Relaxed structures: P63/mmc Ru(10-10) on Fd-3m ZnGa2O4(100)

6 cells of Ru(10-10) on 2 of ZnGa2O4(100), with [1-210] along [001]; the film is strained by +2.8% and −2.5% in the plane and +0.1% along its normal. The learned potential PET-MAD placed the film on the substrate, for up to three pairs of terminations. DFT then relaxed up to 6 Å on each side of the interface, with the rest of the substrate held and the rest of the film rigid, and the same atoms of each slab alone.

The interface (Ga36O72Ru60Zn18), relaxed in r2SCAN+rVV10:
186
Lattice="5.8848 5.8848 0 -5.8848 5.8848 0 0 0 44.8" pbc="T T F"
O 1.332 3.342 7.278
O 1.332 9.227 7.278
Ga -0.07 4.226 7.75
O -1.476 5.254 7.666
O 4.409 5.254 7.666
Ga -0.07 10.111 7.75
Zn 2.412 2.984 8.746
Zn 2.412 8.868 8.746
Ga -1.542 5.882 9.467
Ga 4.343 5.882 9.467
O -0.055 1.241 9.596
O -0.055 7.126 9.596
O 0.041 4.487 9.682
O -3.038 7.221 9.684
O 2.846 7.221 9.684
O 0.041 10.371 9.682
O -3.064 4.586 9.822
O 2.821 4.586 9.822
Ga -4.55 5.909 9.912
Ga 1.335 5.909 9.912
Zn -0.014 2.815 10.749
Zn -0.014 8.7 10.749
O -1.639 5.894 11.627
O 4.246 5.894 11.627
Ga -2.931 4.426 11.78
Ga 2.954 4.426 11.78
O -4.287 5.915 11.79
O 1.597 5.915 11.79
Ga -2.916 7.355 11.779
Ga 2.969 7.355 11.779
O -1.614 2.94 11.864
O 1.618 2.926 11.864
O -1.614 8.825 11.864
O 1.618 8.811 11.864
Zn -0.081 5.884 12.824
Zn 5.804 5.884 12.824
O -2.942 4.279 13.759
O 2.942 4.279 13.759
O -2.942 7.49 13.759
O 2.942 7.49 13.759
O 0 1.605 13.949
Ga -1.471 2.942 13.854
Ga 1.471 2.942 13.854
O 0 4.279 13.949
O 0 7.49 13.949
Ga -1.471 8.827 13.854
Ga 1.471 8.827 13.854
O 0 10.164 13.949
Zn -2.942 5.885 14.894
Zn 2.942 5.885 14.894
O -1.337 2.942 15.839
O 1.337 2.942 15.839
O -1.337 8.827 15.839
O 1.337 8.827 15.839
Ga 0 1.471 15.934
Ga 0 4.414 15.934
Ga 0 7.356 15.934
Ga 0 10.298 15.934
O -4.548 5.885 16.029
O -1.337 5.885 16.029
O 1.337 5.885 16.029
O 4.548 5.885 16.029
Zn -2.942 2.942 16.975
Zn 2.942 2.942 16.975
O 0 1.337 17.92
O 0 4.548 17.92
O 0 7.222 17.92
O 0 10.433 17.92
Ga -4.414 5.885 18.015
Ga -1.471 5.885 18.015
Ga 1.471 5.885 18.015
Ga 4.414 5.885 18.015
O -2.942 4.548 18.11
O 2.942 4.548 18.11
O -2.942 7.222 18.11
O 2.942 7.222 18.11
Zn 0 2.942 19.055
Zn 0 8.827 19.055
O -4.279 5.885 20.001
O -1.605 5.885 20.001
O 1.605 5.885 20.001
O 4.279 5.885 20.001
Ga -2.942 4.414 20.096
Ga 2.942 4.414 20.096
Ga -2.942 7.356 20.096
Ga 2.942 7.356 20.096
O -1.605 2.942 20.191
O 1.605 2.942 20.191
O -1.605 8.827 20.191
O 1.606 8.827 20.191
Zn 0.003 5.846 21.144
Zn 0.005 11.749 21.139
O -2.938 4.268 22.088
O 2.942 4.266 22.076
O -2.938 7.501 22.078
O 2.939 7.52 22.075
Ga -1.44 2.949 22.157
Ga 1.463 2.951 22.185
Ga -1.453 8.83 22.157
Ga 1.442 8.845 22.171
O 0.024 1.595 22.257
O 0.012 4.261 22.294
O 0.005 7.468 22.253
O -0.006 10.158 22.272
Zn 3.02 5.899 23.118
Zn -2.84 5.896 23.163
O -1.335 8.795 24.132
Ga 0.008 1.391 24.217
O -1.312 2.891 24.15
O 1.307 2.896 24.19
Ga -0.041 7.276 24.212
O 1.243 8.8 24.159
O -1.26 5.835 24.331
O 4.593 5.91 24.265
Ga -0.034 4.368 24.41
O -4.501 5.823 24.373
O 1.376 5.838 24.356
Ga -0.097 10.297 24.365
Zn -2.951 3.121 25.081
Zn 2.986 3.119 25.265
Ga -3.565 5.572 26.022
Ga 2.345 5.62 25.958
O -2.736 7.314 26.25
O 0.012 4.153 26.436
O 2.521 7.502 26.384
O -0.313 10.388 26.37
Ru -0.203 0.407 27.49
Ru 1.723 2.296 27.513
Ru -3.159 3.41 27.54
Ru 3.741 4.35 27.458
Ru 0.715 7.264 27.531
Ru -1.221 5.328 27.555
Ru -0.668 2.864 28.222
Ru 1.207 4.753 28.218
Ru -1.715 7.719 28.219
Ru 3.222 6.844 28.311
Ru 0.239 9.75 28.278
Ru -3.683 5.792 28.436
Ru 0.733 1.4 29.824
Ru 2.727 3.357 29.773
Ru -2.174 4.316 29.828
Ru 4.651 5.327 29.837
Ru -0.219 6.298 29.787
Ru 1.703 8.268 29.841
Ru 2.208 5.797 30.53
Ru -0.734 8.748 30.536
Ru -1.712 1.876 30.559
Ru 0.273 3.848 30.58
Ru -4.654 4.824 30.595
Ru -2.672 6.794 30.595
Ru 1.736 2.378 32.149
Ru -3.165 3.354 32.145
Ru 3.691 4.334 32.123
Ru 0.746 7.275 32.136
Ru -0.233 0.416 32.152
Ru -1.207 5.316 32.157
Ru -0.72 2.866 32.9
Ru 1.242 4.828 32.9
Ru -3.662 5.809 32.9
Ru 3.204 6.79 32.9
Ru -1.7 7.77 32.9
Ru 0.261 9.732 32.9
Ru 0.75 1.393 34.488
Ru 2.712 3.355 34.488
Ru -2.192 4.336 34.488
Ru 4.673 5.317 34.488
Ru -0.231 6.297 34.488
Ru 1.731 8.259 34.488
Ru -1.704 1.883 35.249
Ru 0.258 3.845 35.249
Ru -4.646 4.826 35.249
Ru 2.22 5.806 35.249
Ru -2.684 6.787 35.249
Ru -0.723 8.749 35.249
Ru -0.232 0.414 36.786
Ru 1.73 2.375 36.786
Ru -3.174 3.356 36.786
Ru 3.691 4.337 36.786
Ru -1.213 5.318 36.786
Ru 0.749 7.279 36.786
Ru -0.722 2.863 37.449
Ru 1.24 4.824 37.449
Ru -3.664 5.805 37.449
Ru 3.201 6.786 37.449
Ru -1.703 7.767 37.449
Ru 0.259 9.728 37.449

The strained slab of P63/mmc Ru(10-10) alone (Ru60), relaxed in r2SCAN+rVV10:
60
Lattice="5.8848 5.8848 0 -5.8848 5.8848 0 0 0 23.04" pbc="T T F"
Ru -0.142 0.305 6.556
Ru 1.82 2.266 6.556
Ru -3.084 3.247 6.556
Ru 3.782 4.228 6.556
Ru -1.122 5.209 6.556
Ru 0.839 7.17 6.556
Ru -0.632 2.757 7.277
Ru 1.33 4.718 7.277
Ru -3.574 5.699 7.277
Ru 3.291 6.68 7.277
Ru -1.612 7.661 7.277
Ru 0.349 9.622 7.277
Ru 0.839 1.285 8.798
Ru 2.801 3.247 8.798
Ru -2.103 4.228 8.798
Ru 4.762 5.208 8.798
Ru -0.142 6.189 8.798
Ru 1.82 8.151 8.798
Ru -1.613 1.776 9.567
Ru 0.349 3.737 9.567
Ru -4.555 4.718 9.567
Ru 2.31 5.699 9.567
Ru -2.594 6.68 9.567
Ru -0.632 8.642 9.567
Ru -0.142 0.305 11.14
Ru 1.82 2.266 11.14
Ru -3.084 3.247 11.14
Ru 3.782 4.228 11.14
Ru -1.122 5.209 11.14
Ru 0.839 7.17 11.14
Ru -0.632 2.757 11.892
Ru 1.33 4.719 11.892
Ru -3.574 5.7 11.892
Ru 3.292 6.68 11.892
Ru -1.612 7.661 11.892
Ru 0.349 9.623 11.892
Ru 0.838 1.284 13.48
Ru 2.8 3.246 13.48
Ru -2.104 4.227 13.48
Ru 4.761 5.207 13.48
Ru -0.143 6.188 13.48
Ru 1.819 8.15 13.48
Ru -1.615 1.774 14.241
Ru 0.346 3.736 14.241
Ru -4.558 4.716 14.241
Ru 2.308 5.697 14.241
Ru -2.596 6.678 14.241
Ru -0.634 8.64 14.241
Ru -0.144 0.304 15.777
Ru 1.818 2.266 15.777
Ru -3.086 3.247 15.777
Ru 3.779 4.228 15.777
Ru -1.124 5.208 15.777
Ru 0.837 7.17 15.777
Ru -0.634 2.753 16.441
Ru 1.328 4.715 16.441
Ru -3.576 5.696 16.441
Ru 3.289 6.677 16.441
Ru -1.615 7.657 16.441
Ru 0.347 9.619 16.441

The interface (Ga36O72Ru60Zn18), relaxed in r2SCAN+rVV10:
186
Lattice="5.8848 5.8848 0 -5.8848 5.8848 0 0 0 44.8" pbc="T T F"
O 1.43 2.676 7.147
O 1.43 8.561 7.147
O -1.661 3.878 7.167
O -1.661 9.763 7.167
Ga -0.043 3.439 7.51
Ga -0.043 9.323 7.51
Zn -2.963 2.997 8.203
Zn 2.922 2.997 8.203
O -0.057 1.24 9.305
O 0.058 4.543 9.256
O -0.057 7.125 9.305
O 0.058 10.428 9.256
O -2.935 7.192 9.429
O 2.95 7.193 9.429
O -2.989 4.616 9.511
O 2.896 4.616 9.511
Ga -1.454 5.833 9.454
Ga 4.431 5.833 9.454
Ga -4.465 5.943 9.508
Ga 1.42 5.943 9.508
Zn 0.006 2.873 10.434
Zn 0.006 8.758 10.434
O -4.28 5.912 11.441
O -1.612 5.873 11.413
O 1.605 5.912 11.441
O 4.273 5.873 11.413
Ga -2.958 4.418 11.484
Ga 2.927 4.418 11.484
Ga -2.921 7.365 11.466
Ga 2.963 7.365 11.466
O -1.606 2.945 11.56
O 1.61 2.937 11.563
O -1.606 8.83 11.56
O 1.61 8.822 11.563
Zn -0.013 5.886 12.549
Zn 5.872 5.886 12.549
O -2.942 4.279 13.461
O 2.942 4.279 13.461
O -2.942 7.49 13.461
O 2.942 7.49 13.461
Ga -1.471 2.942 13.556
Ga 1.471 2.942 13.556
Ga -1.471 8.827 13.556
Ga 1.471 8.827 13.556
O 0 1.605 13.651
O 0 4.279 13.651
O 0 7.49 13.651
O 0 10.164 13.651
Zn -2.942 5.885 14.596
Zn 2.942 5.885 14.596
O -1.337 2.942 15.541
O 1.337 2.942 15.541
O -1.337 8.827 15.541
O 1.337 8.827 15.541
Ga 0 1.471 15.636
Ga 0 4.414 15.636
Ga 0 7.356 15.636
Ga 0 10.298 15.636
O -4.548 5.885 15.731
O -1.337 5.885 15.731
O 1.337 5.885 15.731
O 4.548 5.885 15.731
Zn -2.942 2.942 16.677
Zn 2.942 2.942 16.677
O 0 1.337 17.622
O 0 4.548 17.622
O 0 7.222 17.622
O 0 10.433 17.622
Ga -4.414 5.885 17.717
Ga -1.471 5.885 17.717
Ga 1.471 5.885 17.717
Ga 4.414 5.885 17.717
O -2.942 4.548 17.812
O 2.942 4.548 17.812
O -2.942 7.222 17.812
O 2.942 7.222 17.812
Zn 0 2.942 18.757
Zn 0 8.827 18.757
O -4.279 5.885 19.703
O -1.605 5.885 19.703
O 1.605 5.885 19.703
O 4.279 5.885 19.703
Ga -2.942 4.414 19.798
Ga 2.942 4.414 19.798
Ga -2.942 7.356 19.798
Ga 2.942 7.356 19.798
O -1.605 2.942 19.893
O 1.605 2.942 19.893
O -1.605 8.827 19.893
O 1.606 8.827 19.893
Zn 0.001 5.886 20.822
Zn 0 11.764 20.817
O -2.945 4.287 21.799
O 2.944 4.28 21.797
O -2.941 7.492 21.798
O 2.945 7.498 21.799
O -0.001 1.611 21.925
Ga 1.478 2.933 21.866
Ga -1.474 2.956 21.857
O 0.024 4.262 21.919
O 0.021 7.508 21.924
Ga -1.463 8.839 21.857
Ga 1.481 8.834 21.879
O 0.025 10.165 21.945
Zn -2.913 5.895 22.995
Zn 2.987 5.889 22.981
O -1.288 8.829 23.844
Ga -0.065 1.425 23.858
O 1.254 2.918 23.872
O -1.312 2.963 23.868
Ga -0.003 4.452 23.87
O -1.228 5.853 23.925
Ga -0.045 7.304 23.864
O 1.275 8.836 23.907
Ga -0.023 10.34 23.91
O 4.634 5.872 23.993
O 1.335 5.905 24.118
O -4.56 5.902 24.169
Zn -2.927 8.787 24.907
Zn -2.931 3.017 24.961
O -2.634 7.141 25.842
O 3.09 7.282 26.038
O 2.718 4.313 26.119
Ga 1.746 5.931 26.072
Ga -4.139 6.09 26.11
O -3.243 4.312 26.434
Ru 1.768 3.543 27.747
Ru 4.677 6.517 27.727
Ru -2.054 7.509 27.713
Ru 0.726 10.361 27.729
Ru -0.126 5.478 27.754
Ru 2.817 8.414 27.767
Ru -0.61 3.057 28.506
Ru -2.616 4.981 28.48
Ru -4.588 7.003 28.49
Ru 0.313 7.946 28.529
Ru -1.646 9.932 28.504
Ru 2.293 6.016 28.617
Ru 0.813 4.512 30.043
Ru -1.166 6.49 30.022
Ru -3.097 8.438 30.008
Ru -0.165 11.399 29.985
Ru 3.763 7.496 30.05
Ru 1.796 9.427 30.058
Ru 0.329 2.06 30.803
Ru -1.637 4.057 30.777
Ru 3.279 5.011 30.801
Ru -3.605 5.999 30.762
Ru 1.297 6.979 30.816
Ru -0.655 8.948 30.772
Ru 1.799 3.543 32.368
Ru -0.166 5.505 32.374
Ru 4.747 6.486 32.38
Ru -2.126 7.47 32.357
Ru 2.784 8.456 32.365
Ru 0.813 10.418 32.365
Ru -0.655 3.055 33.124
Ru -2.617 5.017 33.124
Ru 2.287 5.998 33.124
Ru -4.578 6.979 33.124
Ru 0.326 7.959 33.124
Ru -1.636 9.921 33.124
Ru 0.817 4.525 34.712
Ru -1.144 6.486 34.712
Ru 3.76 7.467 34.712
Ru -3.106 8.448 34.712
Ru 1.798 9.429 34.712
Ru -0.163 11.39 34.712
Ru 0.328 2.072 35.473
Ru -1.633 4.034 35.473
Ru 3.271 5.015 35.473
Ru -3.595 5.995 35.473
Ru 1.309 6.976 35.473
Ru -0.652 8.938 35.473
Ru 1.799 3.545 37.009
Ru -0.162 5.507 37.009
Ru 4.742 6.487 37.009
Ru -2.124 7.468 37.009
Ru 2.78 8.449 37.009
Ru 0.818 10.411 37.009
Ru -0.653 3.052 37.673
Ru -2.614 5.013 37.673
Ru 2.29 5.994 37.673
Ru -4.576 6.975 37.673
Ru 0.328 7.956 37.673
Ru -1.634 9.917 37.673
